Relaxed surfaces of CoSn (P6/mmm)

Miller indices refer to the conventional cell with roughly a = 5.2 Å, c = 4.2 Å. A slab's termination, or an adsorbate's site, needn't be the most stable one. Unless it was free, the lattice is the bulk crystal's, which may come from another functional.

A (0001) slab (12 Co and 12 Sn atoms), relaxed in PBEsol with the first 12 atoms held:
24
Lattice="5.2189 0 0 -2.6094 4.5197 0 0 0 28.8752" pbc="T T F"
Sn 2.609 1.507 11.31
Sn 0 3.013 11.31
Sn 0 0 13.395
Co 2.609 0 13.395
Co -1.305 2.26 13.395
Co 1.305 2.26 13.395
Sn 2.609 1.507 15.48
Sn 0 3.013 15.48
Sn 0 0 17.565
Co 2.609 0 17.565
Co -1.305 2.26 17.565
Co 1.305 2.26 17.565
Sn 2.609 1.507 7.094
Sn 0 3.013 7.094
Sn 0 0 9.171
Co 2.609 0 9.23
Co -1.305 2.26 9.23
Co 1.305 2.26 9.23
Sn 2.609 1.507 19.653
Sn 0 3.013 19.653
Co 2.609 0 21.669
Co -1.305 2.26 21.669
Co 1.305 2.26 21.669
Sn 0 0 21.984

A (0001) slab (24 Co and 24 Sn atoms), relaxed in PBEsol:
48
Lattice="5.2189 0 0 0 9.0394 0 0 0 30.9602" pbc="T T F"
Sn 2.609 1.358 7.159
Sn 0 3.162 7.159
Sn 2.609 4.564 9.047
Sn 0 8.995 9.047
Co 1.305 2.26 9.203
Co 3.914 2.26 9.203
Co 0 4.602 9.225
Co 2.609 8.958 9.225
Co 1.305 6.78 9.326
Co 3.914 6.78 9.326
Sn 2.609 1.493 11.274
Sn 0 3.026 11.274
Sn 0 6.031 11.342
Sn 2.609 7.528 11.342
Sn 0 0.002 13.387
Co 2.609 0.001 13.39
Co 1.305 2.26 13.373
Co 3.914 2.26 13.373
Co 0 4.518 13.39
Sn 2.609 4.518 13.387
Co 1.305 6.78 13.417
Co 3.914 6.78 13.417
Sn 2.609 1.504 15.46
Sn 0 3.015 15.46
Sn 0 6.024 15.5
Sn 2.609 7.535 15.5
Co 1.305 2.26 17.543
Co 3.914 2.26 17.543
Co 0 4.521 17.57
Sn 2.609 4.521 17.573
Co 1.305 6.78 17.587
Co 3.914 6.78 17.587
Sn 0 9.038 17.573
Co 2.609 9.038 17.57
Sn 2.609 1.512 19.618
Sn 0 3.008 19.618
Sn 0 6.013 19.686
Sn 2.609 7.546 19.686
Co 1.305 2.26 21.635
Co 3.914 2.26 21.635
Co 2.609 0.082 21.735
Co 0 4.438 21.735
Co 1.305 6.78 21.757
Co 3.914 6.78 21.757
Sn 0 0.044 21.913
Sn 2.609 4.475 21.913
Sn 0 5.878 23.802
Sn 2.609 7.681 23.802

A (10-10) slab (18 Co and 18 Sn atoms), relaxed in PBEsol:
36
Lattice="5.2189 0 0 0 8.3401 0 0 0 27.8391" pbc="T T F"
Sn 0 0 7.195
Co 2.609 0 7.285
Sn 2.609 2.201 8.411
Sn 2.609 6.139 8.411
Co 1.344 0 9.395
Co 3.875 0 9.395
Co 1.425 4.17 9.589
Co 3.794 4.17 9.589
Sn 0 2.097 10.036
Sn 0 6.243 10.036
Co 0 0 11.61
Sn 2.609 0 11.619
Co 0 4.17 11.647
Sn 2.609 4.17 11.807
Sn 0 2.08 13.123
Sn 0 6.26 13.123
Co 1.33 0 13.869
Co 3.889 0 13.869
Co 1.279 4.17 13.97
Co 3.939 4.17 13.97
Sn 2.609 2.09 14.716
Sn 2.609 6.25 14.716
Sn 0 0 16.032
Co 2.609 0 16.192
Sn 0 4.17 16.22
Co 2.609 4.17 16.229
Sn 2.609 2.073 17.804
Sn 2.609 6.267 17.804
Co 1.184 0 18.25
Co 4.035 0 18.25
Co 1.266 4.17 18.444
Co 3.953 4.17 18.444
Sn 0 1.969 19.428
Sn 0 6.371 19.428
Co 0 4.17 20.554
Sn 2.609 4.17 20.644

A (20-21) slab (18 Co and 18 Sn atoms), relaxed in PBEsol:
36
Lattice="5.2189 0 0 2.6094 9.486 0 0 0 24.8765" pbc="T T F"
Sn 5.219 8.503 7.024
Sn 5.219 3.374 7.522
Sn 2.609 5.872 7.475
Co 5.219 5.98 7.526
Co 1.174 1.049 7.716
Co 4.044 1.049 7.716
Sn 2.609 2.635 9.03
Co 3.937 4.78 9.421
Co 6.501 4.78 9.421
Co 2.609 0.034 9.466
Sn 2.609 9.378 9.578
Sn 5.219 6.999 9.787
Sn 2.609 6.219 11.116
Co 2.609 3.678 11.393
Sn 5.219 3.66 11.359
Co 3.935 8.388 11.52
Co 6.503 8.388 11.52
Sn 2.609 1.128 11.745
Sn 5.219 0.384 13.132
Co 1.284 2.611 13.356
Co 3.935 2.611 13.356
Co 2.609 7.321 13.484
Sn 5.219 7.338 13.518
Sn 2.609 4.78 13.761
Sn 5.219 4 15.089
Sn 2.609 1.621 15.299
Co 5.219 1.479 15.411
Co 3.937 6.219 15.455
Co 6.501 6.219 15.455
Sn 2.609 8.364 15.847
Co 1.435 0.464 17.16
Co 3.784 0.464 17.16
Co 5.219 5.019 17.35
Sn 2.609 5.126 17.402
Sn 5.219 7.625 17.355
Sn 5.219 2.495 17.853

A (10-13) slab (48 Co and 48 Sn atoms), relaxed in PBEsol:
96
Lattice="5.2189 0 0 0 28.3717 0 0 0 24.9088" pbc="T T F"
Co 1.305 1.753 7.349
Co 3.914 1.753 7.349
Sn 2.609 7.959 7.515
Sn 2.609 13.815 7.632
Sn 0 22.167 7.567
Sn 0 27.982 7.615
Co 0 13.979 7.914
Co 2.609 28.232 7.948
Sn 0 6.398 7.99
Sn 2.609 20.614 7.984
Co 1.277 11.91 8.601
Co 3.942 11.91 8.601
Co 1.357 26.121 8.636
Co 3.861 26.121 8.636
Sn 0 3.45 8.759
Sn 2.609 17.749 8.857
Sn 0 9.746 8.991
Sn 2.609 23.942 9.022
Co 2.609 9.88 9.129
Sn 0 16.179 9.152
Co 0 24.091 9.165
Sn 2.609 2.039 9.41
Co 1.318 7.663 9.809
Co 3.901 7.663 9.809
Co 1.301 21.858 9.851
Co 3.917 21.858 9.851
Sn 0 13.337 10.258
Sn 2.609 27.521 10.313
Co 0 5.487 10.432
Sn 2.609 5.522 10.395
Sn 0 19.709 10.41
Co 2.609 19.757 10.478
Sn 2.609 11.886 10.707
Sn 0 26.077 10.754
Co 1.287 3.4 11.102
Co 3.932 3.4 11.102
Co 1.281 17.54 11.051
Co 3.938 17.54 11.051
Sn 2.609 9.005 11.564
Sn 0 23.217 11.59
Co 0 15.43 11.716
Sn 2.609 15.396 11.684
Sn 0 1.237 11.772
Co 2.609 1.237 11.809
Sn 0 7.574 11.991
Sn 2.609 21.814 12.064
Co 1.3 13.249 12.43
Co 3.919 13.249 12.43
Co 1.3 27.44 12.479
Co 3.919 27.44 12.479
Sn 2.609 18.875 12.845
Sn 0 4.743 12.917
Sn 0 11.08 13.137
Co 2.609 11.081 13.1
Co 0 25.259 13.193
Sn 2.609 25.293 13.225
Sn 2.609 3.313 13.345
Sn 0 17.472 13.319
Co 1.287 8.917 13.807
Co 3.932 8.917 13.807
Co 1.281 23.15 13.857
Co 3.938 23.15 13.857
Sn 2.609 0.432 14.201
Sn 0 14.613 14.154
Co 2.609 20.932 14.431
Co 0 6.831 14.477
Sn 2.609 6.796 14.514
Sn 0 20.98 14.499
Sn 2.609 13.168 14.596
Sn 0 27.352 14.65
Co 1.318 4.654 15.1
Co 3.901 4.654 15.1
Co 1.301 18.831 15.058
Co 3.917 18.831 15.058
Sn 2.609 10.278 15.499
Co 0 16.598 15.744
Co 2.609 2.437 15.78
Sn 0 24.511 15.757
Sn 0 2.572 15.918
Sn 2.609 16.747 15.887
Sn 0 8.867 16.149
Sn 2.609 22.94 16.052
Co 1.277 0.407 16.308
Co 3.942 0.407 16.308
Co 1.357 14.568 16.272
Co 3.861 14.568 16.272
Sn 0 5.92 16.919
Sn 2.609 20.075 16.925
Co 2.609 12.457 16.961
Co 0 26.71 16.995
Sn 0 12.707 17.294
Sn 0 18.522 17.342
Sn 2.609 26.874 17.277
Sn 2.609 4.359 17.394
Co 1.305 10.564 17.56
Co 3.914 10.564 17.56
